Relaxed structures from a DFT study of these cases:
- C on O's site with added H near the interface of amorphous SiO2 on amorphous InGaZnO4 (model 2)
- C on O's site near the interface of amorphous SiO2 on amorphous InGaZnO4 (model 2)

They can include metastable forms and reference structures, such as a clean host or a free molecule. Learned potentials proposed many of the starting structures, and made any amorphous part.

A periodic cell (CGa20In20O149Si35Zn20, charge -2), relaxed in r2SCAN:
245
Lattice="11 0 0 0 11 0 0 0 26.7144" pbc="T T T"
In 8.395 5.855 0.116
In 0.018 9.027 0.076
Zn 9.025 1.132 0.227
O 7.01 1.473 0.156
O 3.5 9.054 0.159
O 7.232 3.995 0.523
Zn 10.695 3.523 0.621
O 6.698 7.001 0.753
O 6.833 9.595 0.953
O 9.77 10.528 0.996
Ga 2.568 10.528 1.12
Zn 2.663 7.564 1.265
O 9.728 7.761 1.254
Zn 6.075 0.375 1.419
Zn 2.335 2.546 1.735
O 3.949 6.225 1.676
O 4.247 0.027 1.826
O 9.513 2.39 1.767
O 1.437 9.181 1.816
O 0.999 4.055 2.015
O 9.055 5.311 2.092
O 1.623 0.844 2.158
In 8.512 9.185 2.276
Zn 10.557 0.722 2.446
Zn 10.684 6.521 2.37
In 7.863 3.412 2.56
In 5.705 6.648 2.591
O 3.585 3.33 2.888
O 1.473 6.82 2.921
O 6.552 1.846 3.183
In 2.828 5.222 3.183
O 7.465 7.607 3.463
Ga 4.515 10.21 3.484
O 8.906 10.794 3.533
O 6.714 5.02 3.621
Ga 1.589 8.566 3.645
O 3.496 8.706 3.701
In 0.04 3.609 3.815
Ga 8.467 5.942 3.849
O 6.327 10.154 3.75
Zn 4.785 2.344 3.986
O 0.129 1.621 4.228
Zn 1.886 0.811 4.282
Ga 7.325 0.625 4.439
O 9.091 4.037 4.383
O 4.415 6.23 4.412
O 10.054 6.706 4.409
O 3.83 0.598 4.495
O 0.881 9.998 4.616
Zn 10.057 0.085 5.144
O 1.55 4.62 5.057
Zn 6.862 8.641 5.117
Ga 5.7 5.107 5.319
Ga 3.686 7.683 5.454
O 1.762 7.76 5.539
O 8.601 1.346 5.62
O 4.548 3.59 5.559
O 4.999 8.988 5.951
Ga 2.75 3.584 6.121
In 0.219 6.305 6.127
O 6.621 6.709 6.111
O 8.277 9.559 6.093
O 6.156 0.946 6.188
O 2.323 1.771 6.264
In 9.015 3.239 6.415
O 7.003 4.199 6.402
In 4.279 0.05 6.511
Ga 1.054 9.459 6.465
O 10.946 10.955 6.927
O 3.955 6.642 7.022
O 9.51 5.29 7.104
Zn 7.843 0.374 7.279
Zn 6.122 2.659 7.262
Ga 7.699 5.773 7.319
O 2.657 9.866 7.255
Ga 0.863 1.46 7.416
O 10.872 3.004 7.411
O 10.84 8.298 7.444
Zn 5.54 7.724 7.488
Ga 9.021 8.822 7.573
O 2.788 4.086 7.879
O 8.021 2.246 8.114
O 1.044 6.072 8.183
Ga 2.944 5.927 8.355
O 8.173 7.386 8.354
O 4.405 0.594 8.571
Zn 0.031 4.459 8.698
O 8.352 10.114 8.777
Zn 3.32 2.482 8.862
O 5.372 3.033 8.993
O 5.391 8.721 9.046
O 1.648 1.405 9.084
O 7.149 5.231 9.064
Ga 0.642 7.794 9.23
In 3.507 9.693 9.168
O 2.555 7.724 9.534
Ga 8.584 2.675 9.796
O 4.13 5.724 9.801
Ga 8.689 6.152 9.803
Ga 5.616 4.614 9.913
O 0.503 9.557 10.032
Zn 9.829 10.544 10
O 9.466 4.365 10.106
O 9.945 1.483 10.162
O 10.313 7.037 10.242
In 7.016 8.916 10.293
In 5.231 1.296 10.436
Ga 0.679 1.973 10.522
O 3.655 2.622 10.846
O 1.032 3.811 10.766
O 7.326 2.127 11.068
Ga 3.683 7.068 11.115
O 3.498 10.597 11.051
O 7.867 7.098 11.178
O 6.093 10.586 11.326
O 8.739 9.712 11.508
Ga 2.715 3.916 11.642
O 5.829 4.712 11.747
In 1.568 10.117 11.743
Zn 10.548 4.675 11.846
O 5.293 7.833 11.857
O 0.922 1.103 12.107
O 2.952 5.687 12.225
In 9.646 7.92 12.255
O 2.7 8.264 12.255
In 7.666 0.395 12.391
Zn 6.882 3.356 12.637
In 4.412 9.629 12.744
In 6.68 6.375 12.768
O 10.767 6.267 12.864
Zn 1.445 7.059 13.166
O 0.316 9.03 13.326
O 2.539 3.438 13.423
O 10.2 3.365 13.356
O 8.041 4.728 13.402
O 6.182 1.778 13.454
O 9.007 0.711 13.818
O 8.164 7.57 13.845
O 2.463 10.46 13.792
In 0.851 2.18 13.882
In 3.437 5.093 14.25
O 5.591 10.427 14.228
O 5.262 6.229 14.415
Si 9.175 4.113 14.461
Si 1.153 9.855 14.488
Si 5.634 0.954 14.749
O 0.171 0.06 14.988
O 2.18 6.543 15.081
Si 9.531 10.988 15.127
O 4.191 1.526 15.236
O 8.233 3.04 15.312
O 8.933 9.521 15.341
Si 8.2 8.091 15.377
O 1.651 2.379 15.709
Si 5.309 7.228 15.723
O 4.049 8.249 15.676
C 10.087 4.827 15.802
O 6.637 8.096 15.849
O 1.461 8.953 15.79
O 6.626 1.143 16.038
Si 3.17 2.393 16.11
O 3.873 3.975 16.144
Si 2.53 7.787 16.073
Si 8.005 1.907 16.431
O 9.218 0.843 16.456
O 8.972 7.287 16.524
O 5.078 6.21 16.965
Si 9.476 5.854 17.117
Si 4.655 4.725 17.415
O 3.176 1.979 17.667
O 2.519 7.521 17.659
O 8.024 2.494 17.94
O 5.937 3.896 17.854
O 8.242 5.162 17.978
O 10.527 6.295 18.3
O 0.756 0.818 18.422
Si 7.432 3.88 18.5
O 3.654 4.812 18.658
Si 2.03 1.81 18.783
Si 2.596 7.932 19.218
O 1.413 3.218 19.285
O 9.886 9.805 19.308
O 3.014 9.475 19.465
Si 10.87 0.092 19.583
Si 10.884 6.604 19.826
O 1.186 7.561 19.889
O 2.911 1.11 19.959
O 3.703 7.054 19.988
O 7.378 3.845 20.121
Si 3.836 5.46 20.137
O 9.941 1.184 20.365
Si 2.581 10.636 20.521
O 0.163 5.183 20.59
O 9.757 7.491 20.604
O 0.984 10.548 20.642
Si 1.294 4.022 20.687
O 5.297 5.255 20.721
Si 9.326 9.044 20.676
O 2.699 4.763 21.042
O 7.729 9.107 21.01
Si 6.521 4.441 21.362
Si 9.398 0.663 21.811
O 1.034 2.887 21.811
O 7.774 0.602 21.904
O 9.847 10.063 21.884
O 3.228 10.516 21.966
O 5.872 3.249 22.241
O 7.37 5.455 22.262
Si 7.261 10.074 22.259
O 5.673 9.903 22.357
O 10.031 1.606 22.952
Si 4.407 10.632 23.04
Si 0.476 2.31 23.204
O 4.882 1.125 23.407
O 9.647 5.067 23.418
O 8.748 7.462 23.379
Si 8.26 5.915 23.535
Si 5.322 2.655 23.621
O 7.88 9.822 23.742
O 1.378 1.238 24.032
O 3.967 3.393 24.18
O 0.484 3.527 24.245
O 0.974 6.039 24.286
Si 8.866 8.71 24.41
O 3.849 9.928 24.367
Si 10.795 4.946 24.523
O 6.485 2.848 24.742
O 3.268 7.359 24.82
O 10.331 9.153 24.842
O 7.563 5.669 24.94
Si 2.093 6.396 25.403
Si 4.007 8.697 25.395
O 5.6 8.437 25.477
Si 1.215 1.279 25.666
Si 3.478 3.534 25.719
O 8.149 8.264 25.816
O 2.775 4.974 25.914
O 10.237 4.95 26.062
O 10.789 1.84 26.187
O 2.389 2.379 26.239
O 1.556 10.824 26.267
Si 6.392 2.921 26.369
O 1.326 7.166 26.593
Si 6.737 8.376 26.598
O 4.78 3.18 26.653

A periodic cell (CGa20In20O149Si35Zn20, charge +3, net moment 1 μB), relaxed in r2SCAN:
245
Lattice="11 0 0 0 11 0 0 0 26.7144" pbc="T T T"
O 4.747 3.163 0.003
In 8.41 5.785 0.12
In 0.027 8.988 0.077
Zn 9.027 1.167 0.235
O 7.002 1.458 0.175
O 3.513 8.994 0.155
Zn 10.749 3.498 0.597
O 7.235 3.952 0.582
O 6.701 6.897 0.783
Zn 5.885 0.163 0.913
O 6.761 9.461 0.926
O 9.732 10.538 1.048
Ga 2.568 10.454 1.103
Zn 2.684 7.489 1.229
O 9.742 7.789 1.3
Zn 2.368 2.491 1.705
O 3.963 6.163 1.727
O 9.592 2.376 1.827
O 1.467 9.123 1.84
O 4.255 10.987 1.796
O 1.056 4.026 2.002
O 9.115 5.304 2.106
O 1.641 0.785 2.174
In 8.435 9.14 2.263
Zn 10.727 6.543 2.361
Zn 10.596 0.657 2.472
In 7.918 3.4 2.571
In 5.727 6.593 2.618
O 1.503 6.782 2.974
O 3.441 3.204 3.096
In 2.828 5.17 3.187
O 6.636 1.953 3.358
Ga 4.643 10.165 3.433
O 7.483 7.576 3.479
O 9.063 10.728 3.502
Ga 1.702 8.529 3.644
In 0.071 3.496 3.741
O 6.787 5.013 3.659
O 3.613 8.662 3.733
Ga 8.53 5.933 3.841
O 6.456 10.114 3.781
Zn 4.847 2.309 3.99
O 0.17 1.517 4.225
Zn 1.978 0.751 4.262
O 9.178 3.999 4.379
O 10.085 6.715 4.443
O 3.942 0.516 4.479
Ga 7.334 0.641 4.46
O 4.464 6.151 4.483
O 0.986 9.92 4.661
O 1.554 4.563 5.058
Zn 6.968 8.594 5.16
Zn 10.098 10.884 5.173
Ga 5.8 5.068 5.343
Ga 3.787 7.614 5.505
O 8.693 1.215 5.61
O 4.664 3.527 5.629
O 1.868 7.689 5.596
Ga 2.814 3.497 6.016
O 5.102 8.911 6.003
In 0.321 6.247 6.068
O 8.473 9.483 6.074
O 6.241 0.893 6.202
O 2.375 1.69 6.168
O 6.725 6.703 6.163
In 9.06 3.154 6.345
O 7.121 4.199 6.423
Ga 1.197 9.373 6.503
In 4.386 10.961 6.483
O 0.008 10.84 6.919
O 9.655 5.206 7.038
Zn 6.141 2.663 7.207
O 4.023 6.598 7.155
Zn 7.893 0.334 7.286
Ga 0.921 1.373 7.319
O 10.919 2.894 7.31
Ga 7.865 5.772 7.3
O 2.778 9.834 7.299
Zn 5.63 7.654 7.544
O 0.025 8.281 7.597
Ga 9.224 8.833 7.593
O 2.805 3.947 7.795
O 8.034 2.209 8.068
Ga 2.982 5.716 8.345
O 1.131 6.04 8.265
O 8.537 7.306 8.347
Zn 0.042 4.405 8.488
O 4.555 0.6 8.555
Zn 3.387 2.35 8.755
O 8.422 10.085 8.772
O 1.735 1.229 8.968
O 5.479 3.107 8.973
O 7.092 5.451 9.039
O 5.489 8.711 9.064
In 3.641 9.73 9.199
Ga 0.698 7.683 9.363
Ga 8.648 2.653 9.722
Ga 8.719 6.156 9.846
O 2.573 7.863 9.754
O 9.469 4.369 9.942
Ga 5.647 4.696 9.872
O 10.074 1.536 9.953
O 3.905 5.485 9.997
Zn 9.824 10.649 10.069
Ga 0.818 2.006 10.332
In 7.079 9.079 10.276
In 5.376 1.44 10.394
O 0.201 9.288 10.377
O 1.252 3.829 10.483
O 10.536 6.715 10.581
O 3.65 2.534 10.724
O 7.452 2.156 11.077
O 7.954 7.261 11.13
O 3.456 10.57 11.083
Ga 3.526 7.204 11.28
O 6.062 10.684 11.333
Ga 2.968 4.113 11.352
Zn 10.902 4.881 11.38
O 8.685 9.892 11.564
O 5.922 4.812 11.702
In 1.554 10.103 11.763
O 0.839 1.1 11.911
O 5.22 7.893 11.867
In 9.677 8.116 12.231
O 2.676 5.834 12.269
Zn 7.098 3.511 12.542
In 7.57 0.447 12.553
O 2.713 8.409 12.574
In 6.673 6.528 12.688
In 4.47 9.756 12.77
O 2.991 3.447 13.134
O 10.752 3.779 13.093
O 8.282 4.918 13.232
O 6.194 2.075 13.418
O 10.55 6.338 13.383
Zn 1.389 7.163 13.438
O 0.275 9.07 13.405
In 1.385 2.122 13.556
O 8.087 7.816 13.735
Si 9.82 4.91 13.8
O 2.228 10.841 13.809
O 8.839 0.718 14.059
In 3.486 5.104 14.207
O 5.704 10.717 14.177
O 5.351 6.187 14.402
Si 1.08 9.979 14.559
Si 5.65 1.265 14.715
O 0.063 0.043 15.208
O 4.165 1.648 15.231
O 2.223 6.512 15.161
Si 8.205 8.081 15.327
Si 9.451 10.979 15.324
O 1.666 2.728 15.437
O 4.141 8.227 15.598
O 8.949 9.468 15.586
O 8.853 3.28 15.652
C 9.436 4.409 15.684
Si 5.364 7.171 15.734
O 1.602 8.99 15.71
O 6.703 8.018 15.915
O 6.671 1.675 15.952
Si 3.105 2.518 16.085
O 9.037 6.916 16.099
Si 2.632 7.818 16.081
O 3.839 4.049 16.183
Si 8.062 2.036 16.648
O 9.1 0.841 16.656
O 5.102 6.191 16.985
Si 9.261 5.725 17.161
Si 4.566 4.763 17.499
O 2.93 1.962 17.56
O 2.633 7.591 17.657
O 5.778 3.85 18.006
O 7.934 5.275 17.951
O 8.027 2.659 18.105
O 10.408 6.09 18.21
O 0.616 0.79 18.427
Si 7.253 3.969 18.652
O 3.524 4.905 18.69
Si 1.888 1.778 18.776
Si 2.528 7.947 19.239
O 1.298 3.2 19.265
O 9.809 9.755 19.309
O 2.934 9.475 19.525
Si 10.771 0.05 19.617
O 1.035 7.538 19.676
Si 10.787 6.532 19.76
O 2.833 1.105 19.902
O 3.524 7.056 20.125
O 7.333 3.982 20.24
Si 3.703 5.465 20.22
O 9.826 1.124 20.398
O 9.628 7.407 20.483
O 0.082 5.15 20.554
Si 2.508 10.661 20.553
Si 1.192 3.965 20.695
Si 9.231 8.974 20.661
O 0.91 10.559 20.672
O 5.176 5.258 20.771
O 7.641 9.027 21.015
O 2.593 4.689 21.083
Si 6.41 4.516 21.473
O 0.915 2.818 21.797
O 7.704 0.521 21.949
Si 9.324 0.574 21.85
O 9.77 9.963 21.886
O 3.156 10.617 22.003
O 5.823 3.264 22.298
O 5.579 9.854 22.337
Si 7.17 9.994 22.263
O 7.238 5.556 22.351
O 9.988 1.484 23.002
Si 4.361 10.623 23.053
Si 0.416 2.228 23.21
O 9.556 4.97 23.431
O 8.842 7.41 23.438
O 4.901 1.083 23.482
Si 8.227 5.905 23.58
Si 5.294 2.627 23.664
O 7.768 9.712 23.756
O 1.36 1.191 24.052
O 3.929 3.346 24.225
O 0.433 3.455 24.248
O 0.903 5.984 24.294
Si 8.833 8.69 24.429
O 3.828 9.882 24.381
Si 10.737 4.872 24.506
O 6.452 2.858 24.79
O 3.195 7.303 24.817
O 10.251 9.26 24.907
O 7.529 5.664 24.988
Si 2.027 6.337 25.401
Si 3.977 8.621 25.365
O 5.562 8.296 25.457
Si 1.198 1.223 25.673
Si 3.445 3.501 25.752
O 8.147 8.189 25.843
O 2.711 4.925 25.955
O 10.217 4.889 26.068
O 10.784 1.794 26.227
O 2.377 2.315 26.289
O 1.517 10.763 26.294
Si 6.361 2.921 26.405
O 1.287 7.12 26.616
Si 6.705 8.226 26.562

A periodic cell (CGa20In20O149Si35Zn20, charge +4), relaxed in r2SCAN:
245
Lattice="11 0 0 0 11 0 0 0 26.7144" pbc="T T T"
O 4.739 3.213 0.002
In 8.393 5.82 0.09
In 0.012 9.052 0.063
Zn 9.022 1.203 0.208
O 7 1.506 0.173
O 3.513 9.018 0.163
Zn 10.747 3.548 0.577
O 7.229 3.998 0.565
O 6.691 6.931 0.767
Zn 5.884 0.197 0.885
O 6.774 9.504 0.904
O 9.738 10.589 1.042
Ga 2.577 10.495 1.095
Zn 2.659 7.538 1.23
O 9.738 7.865 1.312
Zn 2.364 2.528 1.683
O 3.947 6.211 1.709
O 4.257 0.034 1.782
O 9.589 2.432 1.819
O 1.463 9.176 1.837
O 1.061 4.063 1.987
O 9.12 5.36 2.082
O 1.652 0.821 2.199
Zn 10.719 6.602 2.341
In 8.429 9.215 2.268
Zn 10.559 0.718 2.46
In 7.903 3.445 2.553
In 5.719 6.639 2.599
O 1.504 6.84 2.932
O 3.436 3.231 3.08
In 2.821 5.206 3.165
O 6.641 1.997 3.366
Ga 4.635 10.207 3.419
O 7.478 7.621 3.463
O 9.023 10.807 3.525
O 6.78 5.059 3.635
Ga 1.691 8.584 3.646
In 0.058 3.562 3.725
O 3.602 8.707 3.714
Ga 8.525 5.984 3.818
O 6.444 10.151 3.762
Zn 4.846 2.338 3.982
O 0.158 1.572 4.206
Zn 1.974 0.831 4.268
Ga 7.368 0.666 4.43
O 9.165 4.05 4.361
O 10.092 6.755 4.416
O 3.93 0.55 4.481
O 4.455 6.189 4.458
O 0.968 9.985 4.655
O 1.549 4.63 5.026
Zn 6.964 8.63 5.143
Zn 10.099 10.924 5.165
Ga 5.794 5.109 5.319
Ga 3.776 7.65 5.483
O 8.706 1.26 5.635
O 4.653 3.567 5.604
O 1.858 7.744 5.561
Ga 2.803 3.568 5.993
O 5.099 8.941 5.978
O 2.324 1.766 6.104
In 0.3 6.315 6.073
O 6.713 6.738 6.148
O 8.461 9.515 6.059
O 6.257 0.929 6.182
In 9.05 3.222 6.334
O 7.105 4.237 6.406
Ga 1.189 9.427 6.496
In 4.417 10.967 6.478
O 0.005 10.899 6.911
O 9.631 5.27 7.033
O 4.008 6.639 7.13
Zn 6.135 2.695 7.181
Zn 7.899 0.378 7.287
Ga 0.904 1.445 7.298
O 10.904 2.965 7.292
Ga 7.839 5.813 7.301
O 2.775 9.877 7.284
Zn 5.617 7.689 7.527
O 0.003 8.307 7.543
Ga 9.202 8.861 7.577
O 2.808 4.003 7.772
O 8.003 2.27 8.061
O 1.118 6.089 8.24
Ga 2.972 5.778 8.343
O 8.49 7.357 8.36
O 4.553 0.627 8.538
Zn 0.033 4.459 8.494
Zn 3.414 2.412 8.734
O 8.428 10.13 8.754
O 1.753 1.334 8.927
O 5.448 3.121 8.946
O 7.094 5.447 9.036
O 5.498 8.757 9.036
In 3.635 9.747 9.189
Ga 0.704 7.744 9.338
Ga 8.644 2.698 9.721
O 2.6 7.853 9.708
Ga 8.717 6.186 9.844
O 10.074 1.577 9.899
O 9.48 4.413 9.946
Ga 5.64 4.709 9.869
O 3.901 5.5 9.986
Zn 9.855 10.677 10.037
In 7.105 9.081 10.245
O 0.319 9.408 10.236
Ga 0.807 2.065 10.302
In 5.361 1.416 10.403
O 1.246 3.887 10.466
O 10.532 6.801 10.562
O 3.678 2.589 10.7
O 7.44 2.169 11.051
O 7.935 7.263 11.136
O 3.492 10.622 11.066
Ga 2.957 4.157 11.341
Ga 3.523 7.222 11.266
O 6.094 10.67 11.318
Zn 10.919 4.956 11.395
O 8.73 9.893 11.53
O 5.903 4.809 11.694
In 1.57 10.154 11.742
O 5.215 7.892 11.845
O 0.844 1.143 11.865
O 2.656 5.868 12.26
In 9.636 8.109 12.273
In 7.589 0.451 12.526
Zn 7.073 3.507 12.543
O 2.713 8.452 12.532
In 6.647 6.522 12.689
In 4.489 9.751 12.752
O 2.967 3.466 13.103
O 10.733 3.772 13.078
O 8.261 4.912 13.222
O 10.538 6.319 13.334
O 6.165 2.052 13.374
Zn 1.388 7.198 13.422
O 0.268 9.069 13.372
In 1.35 2.144 13.541
O 8.053 7.813 13.738
Si 9.8 4.898 13.79
O 2.181 10.875 13.781
O 8.828 0.731 14.046
In 3.455 5.108 14.213
O 5.685 10.71 14.172
O 5.325 6.193 14.393
Si 1.052 9.994 14.537
Si 5.627 1.263 14.692
O 2.196 6.532 15.142
O 0.034 0.045 15.197
O 4.144 1.657 15.205
Si 8.177 8.083 15.333
Si 9.424 10.986 15.318
O 1.653 2.755 15.414
O 8.838 3.287 15.644
O 4.12 8.237 15.58
O 8.922 9.474 15.566
C 9.421 4.414 15.677
Si 5.338 7.178 15.728
O 1.587 9.007 15.68
O 6.652 1.693 15.917
O 6.679 8.019 15.92
Si 3.086 2.522 16.071
O 9.024 6.921 16.088
Si 2.611 7.835 16.07
O 3.819 4.054 16.171
O 9.067 0.844 16.645
Si 8.035 2.043 16.635
O 5.069 6.198 16.975
Si 9.242 5.731 17.156
O 2.9 1.964 17.542
Si 4.539 4.77 17.491
O 2.607 7.617 17.644
O 7.906 5.279 17.928
O 5.749 3.856 17.997
O 7.995 2.662 18.093
O 10.379 6.102 18.209
O 0.587 0.808 18.424
Si 7.227 3.976 18.637
O 3.494 4.917 18.677
Si 1.863 1.793 18.767
Si 2.501 7.969 19.229
O 1.277 3.219 19.254
O 9.781 9.777 19.313
O 2.911 9.495 19.523
Si 10.747 0.071 19.618
O 1.006 7.563 19.662
Si 10.762 6.554 19.756
O 2.81 1.124 19.894
O 3.497 7.072 20.11
O 7.315 3.994 20.224
Si 3.679 5.484 20.204
O 9.805 1.145 20.405
O 9.604 7.427 20.484
Si 2.485 10.682 20.549
O 0.066 5.173 20.551
Si 1.175 3.986 20.682
O 5.158 5.28 20.746
Si 9.207 8.995 20.662
O 0.887 10.581 20.673
O 7.617 9.052 21.022
O 2.577 4.705 21.075
Si 6.391 4.539 21.447
O 0.895 2.841 21.789
Si 9.309 0.594 21.857
O 9.748 9.98 21.894
O 7.688 0.547 21.967
O 3.131 10.642 22.003
O 5.806 3.298 22.289
O 7.227 5.585 22.316
O 5.557 9.889 22.348
Si 7.147 10.022 22.265
O 9.98 1.5 23.011
Si 4.335 10.661 23.052
Si 0.404 2.255 23.201
O 9.545 4.996 23.415
O 8.833 7.436 23.419
O 4.869 1.123 23.483
Si 8.215 5.93 23.538
Si 5.274 2.665 23.653
O 7.742 9.727 23.763
O 1.358 1.228 24.05
O 3.917 3.396 24.222
O 0.42 3.486 24.241
O 0.89 6.022 24.288
Si 8.824 8.714 24.412
O 3.809 9.925 24.393
Si 10.728 4.905 24.488
O 6.437 2.893 24.781
O 3.187 7.338 24.821
O 10.242 9.287 24.887
O 7.51 5.688 24.951
Si 2.01 6.378 25.396
Si 3.971 8.655 25.36
O 5.559 8.34 25.451
Si 1.197 1.27 25.666
Si 3.438 3.551 25.747
O 8.151 8.187 25.83
O 2.69 4.968 25.96
O 10.199 4.931 26.051
O 10.785 1.837 26.231
O 2.374 2.358 26.293
O 1.516 10.813 26.302
Si 6.351 2.963 26.393
Si 6.708 8.263 26.548
O 1.268 7.171 26.61

A periodic cell (CGa20In20O149Si35Zn20, charge -1, net moment 1 μB), relaxed in r2SCAN:
245
Lattice="11 0 0 0 11 0 0 0 26.7144" pbc="T T T"
O 6.988 1.462 0.137
In 8.403 5.822 0.116
In 10.996 9.021 0.074
Zn 9.021 1.144 0.231
O 3.513 9.051 0.155
O 7.239 3.973 0.532
Zn 10.705 3.515 0.625
O 6.69 6.94 0.74
O 6.803 9.524 0.916
O 9.744 10.529 0.986
Zn 5.94 0.242 1.108
Ga 2.541 10.52 1.111
Zn 2.659 7.561 1.259
O 9.714 7.773 1.269
Zn 2.333 2.541 1.744
O 3.947 6.229 1.681
O 4.223 0.042 1.803
O 9.515 2.392 1.771
O 1.429 9.173 1.811
O 1.003 4.058 2.018
O 9.062 5.313 2.1
O 1.609 0.839 2.154
In 8.487 9.206 2.271
Zn 10.684 6.542 2.375
Zn 10.546 0.72 2.45
In 7.875 3.423 2.579
In 5.704 6.654 2.594
O 3.555 3.327 2.927
O 1.474 6.826 2.93
In 2.826 5.231 3.186
O 6.576 1.943 3.291
O 7.459 7.623 3.454
Ga 4.541 10.236 3.467
O 8.92 10.803 3.531
O 6.726 5.046 3.634
Ga 1.606 8.576 3.642
O 3.513 8.731 3.694
O 6.345 10.166 3.747
In 0.047 3.609 3.815
Ga 8.469 5.962 3.848
Zn 4.802 2.371 4
O 0.137 1.626 4.238
Zn 1.895 0.815 4.271
Ga 7.336 0.649 4.423
O 9.113 4.055 4.396
O 4.419 6.241 4.417
O 10.048 6.729 4.418
O 3.84 0.61 4.48
O 0.892 10.003 4.614
Zn 10.063 0.081 5.146
O 1.544 4.631 5.066
Zn 6.867 8.661 5.112
Ga 5.711 5.123 5.325
Ga 3.697 7.696 5.454
O 1.774 7.767 5.536
O 8.609 1.337 5.629
O 4.557 3.612 5.581
O 5.01 8.995 5.955
Ga 2.755 3.594 6.118
In 0.229 6.317 6.116
O 6.636 6.718 6.12
O 8.287 9.557 6.097
O 6.158 0.947 6.203
O 2.339 1.776 6.261
In 9.014 3.235 6.407
O 7.018 4.211 6.407
In 4.281 0.058 6.498
Ga 1.063 9.462 6.461
O 10.955 10.951 6.927
O 3.959 6.655 7.03
O 9.528 5.293 7.124
Zn 6.123 2.666 7.247
O 2.667 9.866 7.25
Zn 7.839 0.371 7.274
Ga 7.713 5.778 7.326
Ga 0.87 1.462 7.398
O 10.872 2.999 7.401
O 10.848 8.297 7.44
Zn 5.551 7.731 7.483
Ga 9.031 8.823 7.573
O 2.786 4.086 7.88
O 8.023 2.25 8.114
O 1.054 6.082 8.182
Ga 2.951 5.921 8.352
O 8.186 7.39 8.369
O 4.411 0.59 8.567
Zn 10.996 4.482 8.65
Zn 3.327 2.477 8.847
O 8.356 10.114 8.78
O 5.381 3.038 8.985
O 1.655 1.402 9.067
O 7.162 5.233 9.074
O 5.399 8.706 9.056
Ga 0.646 7.789 9.223
In 3.521 9.689 9.155
O 2.561 7.73 9.558
Ga 8.59 2.678 9.788
O 4.12 5.71 9.814
Ga 8.701 6.15 9.813
Ga 5.621 4.618 9.902
O 0.495 9.549 10.02
Zn 9.833 10.55 9.998
O 9.481 4.361 10.12
O 9.947 1.486 10.163
O 10.324 7.032 10.25
In 7.037 8.92 10.276
In 5.248 1.295 10.412
Ga 0.685 1.977 10.494
O 3.667 2.605 10.832
O 1.053 3.798 10.791
O 3.497 10.581 11.046
O 7.332 2.123 11.066
Ga 3.681 7.074 11.117
O 7.878 7.098 11.189
O 6.095 10.583 11.323
O 8.742 9.709 11.516
Ga 2.75 3.917 11.624
O 5.832 4.72 11.746
In 1.57 10.089 11.723
Zn 10.592 4.671 11.846
O 5.292 7.829 11.862
O 0.913 1.07 12.063
O 2.948 5.689 12.23
In 9.653 7.913 12.255
O 2.708 8.266 12.292
In 7.665 0.392 12.385
Zn 6.856 3.347 12.613
In 4.421 9.636 12.731
In 6.678 6.38 12.758
O 10.778 6.261 12.864
Zn 1.457 7.039 13.162
O 0.298 9.039 13.304
O 2.624 3.405 13.402
O 8.082 4.675 13.388
O 6.169 1.789 13.458
O 10.335 3.356 13.456
O 8.969 0.707 13.845
In 0.997 2.07 13.844
O 2.42 10.51 13.794
O 8.18 7.509 13.874
In 3.463 5.084 14.239
O 5.558 10.446 14.236
Si 9.191 4.039 14.418
O 5.277 6.223 14.416
Si 1.129 9.85 14.476
Si 5.602 0.974 14.748
O 0.158 0.06 14.999
O 2.166 6.491 15.104
Si 9.518 10.974 15.136
O 4.153 1.544 15.233
O 8.301 3.023 15.348
O 8.967 9.482 15.331
Si 8.164 8.094 15.38
O 4.013 8.236 15.644
O 1.639 2.5 15.703
C 9.957 5.038 15.738
Si 5.293 7.245 15.707
O 6.593 8.16 15.8
O 1.429 8.915 15.756
O 6.59 1.179 16.04
Si 3.162 2.435 16.12
Si 2.506 7.764 16.067
O 3.897 3.997 16.15
Si 7.99 1.884 16.448
O 9.176 0.791 16.48
O 8.832 7.283 16.6
O 5.101 6.239 16.966
Si 9.439 5.926 17.229
Si 4.674 4.753 17.418
O 3.154 1.991 17.663
O 2.506 7.535 17.659
O 5.96 3.924 17.851
O 8.022 2.481 17.951
O 8.279 5.135 18.054
O 10.57 6.328 18.311
O 0.745 0.836 18.425
Si 7.43 3.854 18.537
O 3.663 4.829 18.652
Si 2.022 1.821 18.793
Si 2.614 7.95 19.219
O 1.41 3.236 19.286
O 9.886 9.809 19.307
O 3.024 9.493 19.462
Si 10.865 0.1 19.587
Si 10.913 6.625 19.862
O 1.211 7.577 19.913
O 2.908 1.124 19.962
O 3.724 7.068 19.975
O 7.366 3.8 20.149
Si 3.847 5.474 20.135
O 9.932 1.188 20.369
Si 2.582 10.647 20.524
O 0.172 5.193 20.596
O 9.763 7.5 20.604
O 0.985 10.554 20.636
Si 1.305 4.03 20.697
O 5.311 5.258 20.707
Si 9.326 9.055 20.679
O 2.708 4.779 21.038
O 7.729 9.11 21.008
Si 6.506 4.426 21.377
Si 9.397 0.667 21.82
O 1.047 2.891 21.813
O 7.775 0.6 21.923
O 9.85 10.067 21.887
O 3.221 10.524 21.971
O 5.831 3.247 22.246
O 7.367 5.435 22.265
O 5.667 9.909 22.347
Si 7.255 10.069 22.261
O 10.038 1.612 22.953
Si 4.404 10.63 23.043
Si 0.486 2.308 23.206
O 4.877 1.118 23.43
O 9.642 5.033 23.416
O 8.757 7.435 23.368
Si 8.261 5.891 23.536
Si 5.298 2.654 23.633
O 7.869 9.792 23.741
O 1.383 1.231 24.034
O 3.942 3.386 24.191
O 0.503 3.523 24.249
O 0.954 6.04 24.286
Si 8.864 8.682 24.401
O 3.857 9.916 24.369
Si 10.791 4.931 24.523
O 6.466 2.861 24.746
O 3.24 7.351 24.813
O 10.322 9.141 24.838
O 7.565 5.645 24.941
Si 2.07 6.391 25.406
Si 3.998 8.675 25.386
O 5.587 8.375 25.451
Si 1.208 1.272 25.666
Si 3.459 3.533 25.73
O 8.149 8.213 25.802
O 2.751 4.97 25.925
O 10.238 4.934 26.063
O 10.783 1.838 26.185
O 2.381 2.368 26.253
O 1.539 10.812 26.261
Si 6.376 2.927 26.373
O 1.31 7.165 26.599
Si 6.728 8.296 26.564
O 4.766 3.185 26.664
